Relaxed structures from a DFT study of interstitial H in amorphous In-Ga-Zn oxide (In:Ga:Zn = 1:2:1)

They can include metastable forms and reference structures, such as a clean host or a free molecule. Learned potentials proposed many of the starting structures, and made any amorphous part.

A periodic cell (Ga36HIn18O99Zn18, charge +1), relaxed in r2SCAN:
172
Lattice="12.8074 0 0 0 12.8074 0 0 0 12.8074" pbc="T T T"
O 10.093 0.171 0.142
Ga 12.545 8.329 0.128
O 4.117 8.501 0.244
O 8.494 2.628 0.314
Ga 1.515 5.491 0.34
Zn 5.907 9.621 0.348
O 11.416 9.803 0.51
Ga 8.338 12.301 0.524
O 5.55 11.489 0.647
O 2.614 1.866 0.722
O 8.5 10.441 0.693
O 0.343 12.584 0.729
In 4.455 6.387 0.841
O 7.151 6.771 0.828
Ga 11.252 5.403 0.86
O 5.575 1.718 1.194
O 11.445 7.233 1.23
Zn 11.747 1.125 1.337
H 6.924 7.657 1.293
O 1.088 9.204 1.352
O 0.127 4.942 1.5
Ga 1.972 0.375 1.59
In 4.084 3.111 1.603
O 9.744 4.907 1.806
O 2.537 6.312 1.752
Ga 9.174 3.127 1.932
O 5.282 4.807 1.967
In 12.465 10.781 1.974
O 6.601 8.905 2.067
O 7.841 0.076 2.167
Zn 8.419 6.221 2.182
Ga 8.306 9.573 2.335
In 5.673 12.658 2.424
O 10.71 2.319 2.532
O 3.433 12.611 2.598
O 9.15 7.952 2.775
In 2.265 8.087 2.771
O 11.243 12.355 2.787
O 0.741 1.218 2.874
Ga 10.98 7.815 2.911
O 7.933 2.955 3.246
Zn 0.467 5.558 3.335
Zn 9.391 12.573 3.32
O 3.348 9.729 3.355
O 3.237 2.866 3.502
O 4.594 7.119 3.497
O 11.629 9.413 3.49
Ga 5.61 5.497 3.614
O 0.958 11.454 3.596
O 9.013 10.591 3.738
In 5.305 9.065 3.823
Ga 1.477 2.549 3.92
O 7.446 5.754 3.87
O 6.19 10.985 3.922
Ga 2.771 11.415 3.859
Ga 11.379 2.945 4.128
O 0.196 3.827 4.146
O 11.696 6.574 4.084
Ga 12.52 12.766 4.1
O 5.767 1.004 4.245
O 1.658 6.813 4.439
Ga 7.442 1.675 4.508
Zn 8.329 4.191 4.71
O 8.884 0.632 4.998
O 10.229 4.127 5.011
Zn 3.44 6.278 5.048
Ga 10.738 10.056 4.972
O 11.834 1.405 5.058
O 4.744 4.849 5.081
Ga 7.768 10.367 5.142
In 4.021 1.74 5.179
Zn 7.973 7.006 5.249
O 6.964 8.626 5.193
O 3.605 12.293 5.308
O 1.883 1.794 5.551
Ga 10.918 5.73 5.555
Zn 5.289 11.49 5.636
O 11.677 11.561 5.58
O 7.182 3.051 5.83
O 1.504 9.389 5.943
O 9.652 6.929 6.13
O 4.592 9.556 6.064
O 9.296 9.809 6.136
In 0.478 7.521 6.168
O 11.69 8.942 6.382
In 10.496 0.606 6.507
O 6.983 11.385 6.463
O 12.33 5.686 6.707
Ga 0.148 10.515 6.744
O 3.922 7.132 6.785
O 1.245 12.014 6.792
In 5.674 4.348 6.926
O 6.874 6.166 6.861
Ga 3.006 8.862 6.941
Ga 0.967 1.023 6.952
O 4.503 2.587 6.998
In 5.949 8.129 7.087
Zn 3.092 11.811 7.144
Ga 9.883 8.444 7.245
O 9.647 2.283 7.621
Zn 7.706 2.395 7.563
O 12.156 1.079 7.766
Ga 7.785 11.982 7.945
O 1.866 4.784 7.992
O 1.726 7.612 7.981
O 9.586 12.184 7.966
Zn 3.041 3.267 8.129
O 7.975 8.064 8.226
O 2.033 1.593 8.339
Ga 0.091 4.959 8.35
Ga 3.078 6.221 8.283
O 3.084 10.162 8.284
O 4.645 12.265 8.284
Ga 7.971 6.07 8.431
O 7.288 4.086 8.502
O 4.515 4.999 8.588
O 7.387 0.852 8.741
Zn 10.132 3.756 8.744
O 9.759 5.65 8.709
O 0.106 10.179 8.659
O 5.26 8.767 8.929
O 10.354 8.718 8.996
Zn 9.399 1.017 9.149
Ga 4.982 10.611 9.115
O 12.037 3.576 9.413
O 6.998 11.022 9.38
In 3.516 0.795 9.529
O 12.478 6.261 9.521
Ga 1.749 10.456 9.527
Zn 12.535 1.492 9.558
Ga 11.557 9.883 9.945
In 8.155 9.308 9.972
O 3.47 2.91 10.193
O 3.144 6.63 10.15
O 2.136 12.104 10.159
Zn 6.563 0.05 10.332
In 10.601 6.861 10.287
In 1.149 7.424 10.297
O 9.13 3.018 10.424
Ga 7.571 3.973 10.352
O 7.591 5.85 10.353
O 10.679 0.887 10.523
In 4.473 4.698 10.732
O 9.879 10.611 10.778
In 4.442 8.247 10.865
O 2.076 9.228 10.866
O 4.545 10.47 10.911
O 4.839 0.488 11.106
O 12.013 8.435 11.059
O 12.403 11.362 11.058
O 0.747 1.339 11.161
Ga 12.004 3.981 11.291
O 6.224 3.361 11.421
O 9.06 7.872 11.436
O 6.609 8.748 11.467
Ga 10.788 12.101 11.468
O 0.928 4.422 11.649
O 5.338 6.355 11.713
Ga 1.057 12.381 11.705
In 2.119 2.763 11.762
O 10.955 5.406 11.838
Ga 7.248 7.011 11.764
O 7.556 0.47 11.94
Ga 9.823 2.014 11.899
Ga 4.322 11.863 12.132
O 1.033 7.094 12.375
Zn 9.786 9.366 12.467
O 11.366 2.768 12.562
Ga 6.743 2.045 12.662
O 3.324 4.518 12.747
Zn 2.485 9.646 12.793
O 2.584 11.692 12.797

A periodic cell (Ga36HIn18O99Zn18, charge +1), relaxed in HSE06:
172
Lattice="12.8074 0 0 0 12.8074 0 0 0 12.8074" pbc="T T T"
O 10.092 0.17 0.124
Ga 12.548 8.331 0.13
O 4.116 8.48 0.223
O 8.502 2.614 0.311
Ga 1.507 5.498 0.348
Zn 5.89 9.61 0.351
O 11.432 9.807 0.513
Ga 8.344 12.301 0.52
O 2.614 1.878 0.732
O 8.511 10.443 0.693
O 5.531 11.48 0.653
O 0.353 12.585 0.738
In 4.432 6.368 0.816
O 7.166 6.769 0.813
Ga 11.248 5.422 0.857
O 5.576 1.729 1.192
O 11.443 7.245 1.229
Zn 11.732 1.097 1.347
H 6.929 7.644 1.272
O 1.093 9.196 1.36
O 0.118 4.967 1.503
Ga 1.971 0.387 1.597
In 4.088 3.111 1.613
O 2.538 6.336 1.744
O 9.736 4.912 1.782
Ga 9.186 3.131 1.921
O 5.256 4.826 1.977
In 12.472 10.776 1.979
O 6.601 8.9 2.063
O 7.836 0.061 2.16
Zn 8.417 6.225 2.188
Ga 8.3 9.575 2.329
In 5.674 12.659 2.415
O 10.728 2.337 2.518
O 3.432 12.597 2.586
O 9.152 7.96 2.757
In 2.266 8.091 2.777
O 11.244 12.346 2.789
O 0.752 1.209 2.89
Ga 10.976 7.824 2.906
O 7.954 2.947 3.238
Zn 0.456 5.558 3.35
Zn 9.379 12.556 3.333
O 3.348 9.719 3.37
O 3.245 2.847 3.505
O 4.596 7.132 3.523
O 11.616 9.419 3.488
Ga 5.607 5.514 3.618
O 0.961 11.451 3.592
O 8.995 10.583 3.739
In 5.311 9.065 3.814
Ga 1.487 2.537 3.932
O 7.445 5.755 3.878
O 6.182 10.973 3.917
Ga 2.775 11.412 3.852
Ga 11.389 2.944 4.121
O 0.209 3.816 4.139
O 11.681 6.577 4.075
Ga 12.519 12.758 4.099
O 5.769 1.008 4.229
O 1.654 6.832 4.441
Ga 7.441 1.679 4.502
Zn 8.339 4.181 4.699
O 8.89 0.65 4.995
O 11.825 1.399 5.045
O 10.245 4.136 4.997
Ga 10.754 10.052 4.984
O 4.753 4.871 5.088
Zn 3.447 6.301 5.059
Ga 7.771 10.352 5.147
In 4.029 1.731 5.177
O 6.951 8.625 5.206
Zn 7.956 7.001 5.273
O 3.611 12.285 5.303
O 1.893 1.783 5.557
Ga 10.921 5.738 5.55
Zn 5.293 11.464 5.629
O 11.69 11.556 5.583
O 7.185 3.052 5.822
O 1.506 9.388 5.966
O 9.648 6.918 6.14
O 4.591 9.551 6.086
O 9.305 9.79 6.125
In 0.487 7.529 6.179
O 11.698 8.936 6.379
In 10.501 0.631 6.506
O 6.996 11.391 6.45
O 12.33 5.703 6.707
O 3.919 7.133 6.808
Ga 0.154 10.519 6.75
O 1.248 12.015 6.812
In 5.672 4.357 6.924
O 6.859 6.177 6.886
Ga 0.984 1.021 6.965
O 4.509 2.606 6.969
Ga 3.005 8.858 6.96
In 5.939 8.133 7.096
Zn 3.097 11.798 7.14
Ga 9.894 8.437 7.242
O 9.649 2.295 7.621
Zn 7.709 2.404 7.559
O 12.168 1.105 7.757
Ga 7.784 11.981 7.938
O 9.582 12.203 7.937
O 1.866 4.783 7.999
O 1.722 7.603 7.979
Zn 3.058 3.267 8.137
O 7.971 8.067 8.237
O 2.071 1.586 8.331
Ga 0.097 4.978 8.349
Ga 3.075 6.215 8.292
O 3.077 10.157 8.297
O 4.634 12.255 8.301
Ga 7.968 6.082 8.445
O 7.282 4.09 8.498
O 4.502 4.977 8.599
O 7.386 0.846 8.732
O 9.75 5.659 8.729
O 0.096 10.19 8.661
Zn 10.13 3.764 8.757
O 5.257 8.77 8.93
O 10.361 8.712 8.988
Zn 9.393 1.018 9.133
Ga 4.971 10.607 9.125
O 12.038 3.599 9.414
O 7.008 11.014 9.372
In 3.503 0.779 9.546
O 12.487 6.271 9.529
Ga 1.736 10.457 9.528
Zn 12.516 1.505 9.564
Ga 11.556 9.878 9.945
In 8.149 9.302 9.97
O 3.148 6.649 10.146
O 3.466 2.899 10.221
O 2.129 12.099 10.162
Zn 6.564 0.048 10.326
Ga 7.565 3.972 10.343
In 10.608 6.872 10.284
In 1.155 7.424 10.306
O 9.119 3.019 10.421
O 7.581 5.845 10.354
O 10.666 0.888 10.512
In 4.474 4.679 10.738
O 9.884 10.611 10.765
In 4.461 8.232 10.86
O 2.039 9.233 10.865
O 4.54 10.449 10.917
O 4.833 0.461 11.097
O 12.002 8.437 11.064
O 12.398 11.371 11.057
O 0.763 1.335 11.152
Ga 12.009 4.003 11.288
O 6.229 3.353 11.417
O 9.058 7.882 11.417
O 6.608 8.735 11.459
Ga 10.784 12.105 11.45
O 0.931 4.415 11.67
O 5.333 6.336 11.708
Ga 1.055 12.379 11.709
In 2.111 2.761 11.776
O 10.966 5.426 11.835
Ga 7.253 7.007 11.758
O 7.542 0.463 11.948
Ga 9.828 2.025 11.887
Ga 4.315 11.849 12.131
O 1.026 7.093 12.372
O 11.366 2.777 12.529
Zn 9.799 9.377 12.459
Ga 6.749 2.044 12.664
O 3.322 4.522 12.757
Zn 2.482 9.635 12.782
O 2.579 11.685 12.785

A periodic cell (Ga36HIn18O99Zn18, charge +1), relaxed in r2SCAN:
172
Lattice="12.8074 0 0 0 12.8074 0 0 0 12.8074" pbc="T T T"
Ga 12.583 8.301 0.094
O 10.068 0.068 0.187
O 4.147 8.521 0.233
O 8.571 2.634 0.338
Ga 1.657 5.503 0.312
Zn 5.941 9.551 0.434
O 11.465 9.785 0.471
Ga 8.301 12.25 0.539
O 5.588 11.473 0.637
O 7.013 6.531 0.719
O 8.474 10.389 0.709
O 2.602 1.833 0.778
Ga 11.313 5.384 0.833
In 4.79 6.417 0.844
O 0.345 12.524 0.78
O 5.589 1.707 1.194
O 11.445 7.222 1.177
O 1.121 9.139 1.331
Zn 11.656 1.006 1.452
O 0.217 4.995 1.474
Ga 1.962 0.343 1.633
In 4.091 3.095 1.626
O 2.764 6.311 1.601
O 9.771 4.947 1.782
Ga 9.188 3.18 1.978
In 12.489 10.722 1.988
O 5.279 4.749 2.057
Zn 8.289 6.255 2.055
O 7.826 0.06 2.179
O 6.535 8.954 2.184
Ga 8.251 9.515 2.355
In 5.667 12.637 2.438
O 10.669 2.303 2.619
O 3.435 12.565 2.608
O 9.127 7.907 2.747
In 2.404 8.017 2.675
O 11.233 12.311 2.824
O 0.743 1.175 2.937
Ga 10.952 7.791 2.854
O 7.917 2.967 3.256
Zn 0.445 5.543 3.329
Zn 9.364 12.545 3.328
O 3.345 9.707 3.364
O 3.22 2.849 3.521
O 11.593 9.386 3.464
O 4.582 7.116 3.591
O 0.95 11.413 3.612
Ga 5.587 5.48 3.678
O 8.995 10.561 3.743
O 7.431 5.756 3.864
In 5.292 9.089 3.884
Ga 2.765 11.381 3.876
Ga 1.464 2.539 3.95
O 6.175 11.034 4
O 11.692 6.59 4.064
Ga 12.517 12.73 4.134
O 5.754 1.029 4.246
Ga 11.363 2.93 4.19
O 0.176 3.82 4.155
O 1.669 6.8 4.362
Ga 7.435 1.68 4.514
Zn 8.3 4.209 4.718
Ga 10.694 10.052 4.938
O 8.869 0.619 5.008
O 10.207 4.133 5.044
O 11.856 1.39 5.109
O 4.717 4.827 5.149
Zn 3.42 6.271 5.085
In 4.019 1.754 5.198
Zn 7.943 7.029 5.205
O 6.951 8.654 5.246
Ga 7.742 10.409 5.16
O 3.58 12.305 5.31
Ga 10.864 5.767 5.511
O 1.884 1.862 5.617
O 11.642 11.554 5.569
Zn 5.274 11.534 5.697
O 7.175 3.049 5.851
O 1.5 9.427 5.938
In 0.457 7.579 6.02
O 9.613 6.957 6.109
O 4.559 9.585 6.105
O 9.278 9.848 6.15
O 11.671 8.962 6.338
In 10.478 0.571 6.516
O 6.971 11.4 6.516
O 12.299 5.776 6.639
Ga 0.108 10.523 6.738
O 3.895 7.156 6.812
O 1.208 12.031 6.75
Ga 0.917 1.034 6.944
O 6.862 6.169 6.882
In 5.671 4.329 6.975
Ga 2.97 8.869 6.963
O 4.497 2.542 7.054
In 5.942 8.137 7.101
Zn 3.042 11.762 7.112
Ga 9.841 8.465 7.235
O 9.659 2.271 7.628
Zn 7.722 2.393 7.577
O 12.124 1.013 7.807
O 1.903 4.798 7.861
O 1.627 7.584 7.94
Ga 7.785 11.991 7.989
O 9.588 12.168 8.001
Zn 3.009 3.251 8.116
Ga 0.133 4.987 8.148
O 4.606 12.255 8.235
Ga 3.076 6.232 8.281
O 7.993 8.075 8.252
O 3.032 10.159 8.318
O 1.907 1.626 8.409
Ga 7.986 6.069 8.426
O 7.312 4.084 8.526
O 4.497 4.992 8.617
O 0.08 10.216 8.648
Zn 10.166 3.743 8.735
O 9.798 5.65 8.684
O 7.414 0.871 8.775
O 5.279 8.798 8.929
O 10.404 8.684 8.958
Ga 4.966 10.629 9.113
Zn 9.457 1.009 9.161
O 12.137 3.587 9.239
O 6.969 11.055 9.419
In 3.524 0.793 9.473
Zn 12.695 1.516 9.528
Ga 1.701 10.536 9.549
O 12.528 6.082 9.611
Ga 11.537 9.89 9.93
In 8.086 9.32 10.012
O 3.094 6.726 10.095
O 3.473 2.866 10.16
In 1.139 7.527 10.217
O 2.061 12.203 10.156
O 7.677 5.865 10.349
In 10.515 6.912 10.267
Zn 6.573 0.1 10.365
Ga 7.641 3.992 10.377
O 9.216 3.062 10.456
O 10.674 0.882 10.582
In 4.521 4.62 10.744
Ga 12.305 4.601 10.829
O 9.867 10.584 10.764
In 4.462 8.246 10.863
O 1.955 9.324 10.906
O 4.482 10.467 10.886
O 12.004 8.398 11.001
O 4.819 0.467 11.079
O 12.388 11.361 11.059
O 0.639 1.378 11.293
O 6.289 3.347 11.426
O 9.057 7.895 11.459
O 6.602 8.735 11.482
Ga 10.763 12.07 11.49
O 5.302 6.354 11.579
O 1.028 4.364 11.687
In 2.198 2.694 11.79
O 10.966 5.351 11.8
Ga 7.257 6.983 11.789
Ga 1.03 12.369 11.755
Ga 9.861 2.009 11.915
O 7.574 0.487 11.967
Ga 4.348 11.846 12.136
H 12.219 2.122 12.18
O 0.989 7.018 12.283
Zn 9.794 9.364 12.504
Ga 6.8 2.063 12.711
O 11.484 2.495 12.741
O 3.406 4.387 12.701
Zn 2.519 9.665 12.795
O 2.597 11.704 12.789

A periodic cell (Ga36HIn18O99Zn18, charge +1), relaxed in HSE06:
172
Lattice="12.8074 0 0 0 12.8074 0 0 0 12.8074" pbc="T T T"
Ga 12.588 8.309 0.091
O 10.068 0.035 0.194
O 4.149 8.504 0.208
O 8.576 2.615 0.338
Ga 1.649 5.521 0.317
Zn 5.92 9.541 0.444
O 11.478 9.789 0.47
Ga 8.306 12.238 0.542
O 5.566 11.465 0.644
O 6.994 6.52 0.712
O 8.473 10.38 0.707
O 2.607 1.84 0.791
Ga 11.309 5.403 0.825
In 4.776 6.391 0.817
O 0.353 12.524 0.787
O 5.592 1.713 1.196
O 11.444 7.234 1.169
O 1.126 9.133 1.339
Zn 11.631 0.984 1.438
O 0.21 5.02 1.472
Ga 1.963 0.347 1.636
In 4.1 3.089 1.639
O 2.767 6.335 1.587
O 9.76 4.948 1.749
Ga 9.2 3.181 1.968
In 12.49 10.718 1.99
O 5.251 4.762 2.074
Zn 8.274 6.258 2.055
O 7.815 0.035 2.177
O 6.533 8.954 2.191
Ga 8.245 9.518 2.352
In 5.665 12.633 2.434
O 10.685 2.319 2.606
O 3.436 12.545 2.593
O 9.127 7.913 2.714
In 2.4 8.02 2.681
Ga 10.945 7.798 2.842
O 11.233 12.303 2.825
O 0.764 1.162 2.953
O 7.935 2.959 3.248
Zn 0.435 5.543 3.339
Zn 9.353 12.531 3.34
O 3.345 9.694 3.379
O 3.235 2.828 3.529
O 11.573 9.392 3.456
O 4.579 7.125 3.615
O 0.951 11.405 3.607
Ga 5.581 5.495 3.686
O 8.978 10.553 3.747
O 7.426 5.757 3.878
In 5.292 9.086 3.881
Ga 2.767 11.376 3.866
Ga 1.479 2.526 3.959
O 11.673 6.589 4.044
O 6.166 11.019 3.998
O 0.194 3.807 4.143
Ga 12.519 12.724 4.123
O 5.757 1.029 4.238
Ga 11.376 2.929 4.18
O 1.664 6.819 4.364
Ga 7.435 1.684 4.511
Zn 8.31 4.198 4.707
Ga 10.703 10.049 4.945
O 8.879 0.641 5.004
O 10.224 4.14 5.026
O 11.856 1.385 5.093
Zn 3.424 6.294 5.101
In 4.029 1.743 5.201
O 4.727 4.853 5.166
Zn 7.922 7.017 5.242
Ga 7.74 10.391 5.165
O 6.933 8.649 5.262
O 3.583 12.297 5.303
Ga 10.868 5.774 5.5
O 1.898 1.853 5.622
O 11.65 11.551 5.568
Zn 5.277 11.514 5.691
O 7.178 3.051 5.848
In 0.465 7.591 6.029
O 1.502 9.432 5.957
O 9.61 6.942 6.12
O 4.549 9.585 6.131
O 9.282 9.822 6.138
O 11.677 8.957 6.327
In 10.489 0.594 6.507
O 6.984 11.408 6.502
O 12.305 5.787 6.626
Ga 0.107 10.529 6.738
O 3.895 7.16 6.84
O 1.211 12.032 6.775
Ga 0.932 1.032 6.945
O 6.845 6.184 6.916
O 4.499 2.561 7.034
In 5.668 4.337 6.983
Ga 2.96 8.864 6.988
In 5.927 8.144 7.11
Zn 3.046 11.735 7.101
Ga 9.849 8.456 7.234
O 9.668 2.282 7.63
Zn 7.734 2.404 7.577
O 12.135 1.044 7.795
O 1.908 4.806 7.874
O 1.616 7.581 7.927
Ga 7.787 11.99 7.98
O 9.588 12.178 7.96
Zn 3.024 3.257 8.132
Ga 0.144 5.02 8.142
O 4.585 12.249 8.247
Ga 3.079 6.233 8.299
O 8.002 8.079 8.266
O 3.019 10.151 8.34
O 1.917 1.631 8.412
Ga 7.985 6.083 8.442
O 7.305 4.087 8.525
O 4.481 4.966 8.646
O 0.061 10.232 8.643
O 9.79 5.656 8.71
O 7.424 0.864 8.766
Zn 10.18 3.747 8.753
O 10.427 8.669 8.946
O 5.295 8.811 8.931
Zn 9.471 0.995 9.133
Ga 4.952 10.63 9.122
O 12.157 3.621 9.237
O 6.979 11.049 9.41
In 3.511 0.779 9.488
Zn 12.759 1.555 9.504
Ga 1.676 10.554 9.547
O 12.547 6.106 9.609
Ga 11.533 9.886 9.93
In 8.072 9.313 10.014
O 3.094 6.802 10.075
O 3.469 2.839 10.192
In 1.141 7.554 10.219
O 2.042 12.215 10.151
In 10.52 6.923 10.266
Zn 6.585 0.094 10.359
Ga 7.647 3.993 10.37
O 7.656 5.86 10.351
O 9.224 3.088 10.462
O 10.629 0.874 10.592
In 4.551 4.567 10.763
Ga 12.336 4.634 10.822
O 9.863 10.574 10.751
In 4.497 8.233 10.859
O 1.871 9.364 10.919
O 4.469 10.446 10.889
O 11.988 8.398 11.005
O 4.822 0.436 11.062
O 12.374 11.377 11.053
O 0.646 1.387 11.294
O 6.306 3.328 11.419
O 9.051 7.893 11.445
O 6.604 8.718 11.477
Ga 10.747 12.066 11.482
O 5.288 6.326 11.568
O 1.042 4.373 11.697
In 2.192 2.7 11.816
O 10.99 5.363 11.79
Ga 7.26 6.976 11.79
Ga 1.02 12.371 11.757
Ga 9.86 2.023 11.901
O 7.561 0.47 11.98
Ga 4.342 11.835 12.134
H 12.209 2.104 12.167
O 0.987 7.027 12.274
Zn 9.803 9.366 12.498
Ga 6.807 2.048 12.716
O 11.481 2.47 12.73
O 3.42 4.379 12.711
Zn 2.517 9.658 12.78
O 2.592 11.707 12.772

A periodic cell (Ga36HIn18O99Zn18, charge +1), relaxed in r2SCAN:
172
Lattice="12.8074 0 0 0 12.8074 0 0 0 12.8074" pbc="T T T"
Zn 2.468 9.637 0
Ga 12.536 8.324 0.15
O 10.081 0.169 0.151
O 8.485 2.634 0.32
O 4.105 8.499 0.25
Ga 1.506 5.487 0.354
Zn 5.887 9.61 0.388
O 11.408 9.8 0.53
Ga 8.331 12.297 0.533
O 5.545 11.489 0.626
O 2.604 1.871 0.726
O 8.483 10.44 0.728
O 0.335 12.577 0.734
In 4.45 6.393 0.84
Ga 11.24 5.405 0.879
O 7.123 6.783 0.851
O 5.569 1.743 1.215
Zn 11.738 1.127 1.344
O 11.432 7.232 1.253
H 6.892 7.668 1.332
O 1.081 9.193 1.371
O 0.116 4.942 1.517
Ga 1.961 0.377 1.587
In 4.059 3.134 1.6
O 9.726 4.913 1.822
O 2.537 6.308 1.76
Ga 9.157 3.132 1.939
O 5.261 4.823 1.989
In 12.464 10.776 1.991
O 6.563 8.896 2.115
O 7.833 0.099 2.17
Zn 8.403 6.231 2.193
Ga 8.265 9.574 2.373
In 5.667 12.673 2.376
O 10.684 2.315 2.542
O 3.441 12.634 2.587
O 9.134 7.957 2.797
In 2.276 8.078 2.793
O 11.234 12.348 2.797
O 0.72 1.226 2.864
Ga 10.965 7.823 2.932
O 7.906 2.968 3.249
O 3.333 9.754 3.33
Zn 9.38 12.56 3.329
Zn 0.445 5.561 3.35
O 3.199 2.886 3.499
O 11.624 9.417 3.512
Ga 5.582 5.525 3.633
O 4.564 7.142 3.559
O 0.967 11.476 3.599
O 9.004 10.588 3.766
Ga 1.436 2.549 3.926
O 7.421 5.772 3.882
In 5.256 9.113 3.924
O 6.213 11.01 3.878
Ga 2.784 11.437 3.853
Ga 11.347 2.945 4.139
O 11.68 6.581 4.11
Ga 12.511 12.769 4.104
O 0.164 3.829 4.159
O 5.775 0.971 4.322
Ga 7.464 1.696 4.521
O 1.644 6.798 4.45
Zn 8.301 4.217 4.713
O 8.878 0.626 5.01
O 10.199 4.131 5.018
Ga 10.744 10.054 5.006
O 11.809 1.403 5.055
O 4.732 4.815 5.088
Zn 3.419 6.253 5.076
In 3.979 1.829 5.186
O 6.963 8.639 5.218
Ga 7.769 10.359 5.177
Zn 7.965 7.017 5.26
O 3.635 12.325 5.282
Zn 5.498 11.984 5.426
O 1.855 1.786 5.554
Ga 10.897 5.726 5.573
O 11.701 11.559 5.601
O 7.179 3.057 5.843
O 1.488 9.36 5.945
O 9.638 6.931 6.148
O 4.543 9.496 6.06
In 0.45 7.507 6.173
O 9.295 9.826 6.172
O 11.676 8.938 6.403
In 10.506 0.597 6.523
O 6.961 11.408 6.462
O 12.309 5.671 6.725
O 3.907 7.069 6.819
Ga 0.169 10.51 6.761
O 1.328 11.967 6.82
In 5.667 4.359 6.95
O 6.861 6.173 6.876
Ga 2.986 8.81 6.943
Ga 1.009 0.964 6.978
O 4.5 2.587 7.019
In 5.916 8.128 7.089
Zn 3.213 11.674 7.055
Ga 9.87 8.444 7.272
O 9.661 2.28 7.634
Zn 7.72 2.407 7.576
O 12.181 1.016 7.769
O 1.849 4.767 8.013
O 1.702 7.591 7.988
Ga 7.778 11.984 7.951
O 9.579 12.183 7.974
Zn 3.044 3.267 8.173
O 7.985 8.066 8.236
Ga 3.056 6.199 8.309
O 3.103 10.11 8.296
O 4.659 12.245 8.287
O 2.018 1.607 8.368
Ga 0.077 4.951 8.367
Ga 7.968 6.083 8.445
O 7.285 4.091 8.514
O 4.499 4.974 8.617
O 7.383 0.857 8.745
O 9.754 5.649 8.726
O 0.11 10.171 8.672
Zn 10.127 3.757 8.764
O 10.357 8.714 9.02
O 5.3 8.752 8.955
Ga 4.999 10.595 9.114
Zn 9.394 1.012 9.159
O 12.03 3.561 9.43
O 7.005 11.021 9.387
In 3.513 0.763 9.506
O 12.469 6.245 9.549
Ga 1.764 10.447 9.52
Zn 12.54 1.484 9.553
In 8.147 9.303 9.991
Ga 11.559 9.879 9.963
O 3.477 2.89 10.21
O 3.132 6.628 10.167
O 2.129 12.095 10.164
Zn 6.555 0.054 10.336
In 10.594 6.86 10.309
In 1.137 7.424 10.312
O 9.121 3.018 10.436
Ga 7.568 3.982 10.366
O 7.589 5.857 10.369
O 10.67 0.885 10.533
In 4.469 4.686 10.755
O 9.867 10.605 10.8
In 4.435 8.246 10.872
O 2.066 9.226 10.876
O 4.533 10.459 10.902
O 4.827 0.479 11.101
O 12.008 8.431 11.08
O 12.388 11.356 11.068
O 0.728 1.327 11.172
Ga 11.998 3.973 11.309
O 6.221 3.365 11.435
O 9.054 7.869 11.463
O 6.603 8.755 11.494
Ga 10.776 12.098 11.476
O 0.922 4.41 11.67
O 5.333 6.355 11.717
Ga 1.048 12.368 11.708
In 2.109 2.746 11.755
Ga 7.239 7.018 11.784
Ga 9.816 2.011 11.909
O 10.947 5.398 11.856
O 7.542 0.471 11.953
Ga 4.306 11.849 12.116
O 1.02 7.087 12.39
Zn 9.771 9.37 12.496
O 11.358 2.76 12.58
Ga 6.738 2.049 12.672
O 3.322 4.518 12.753
O 2.575 11.686 12.802
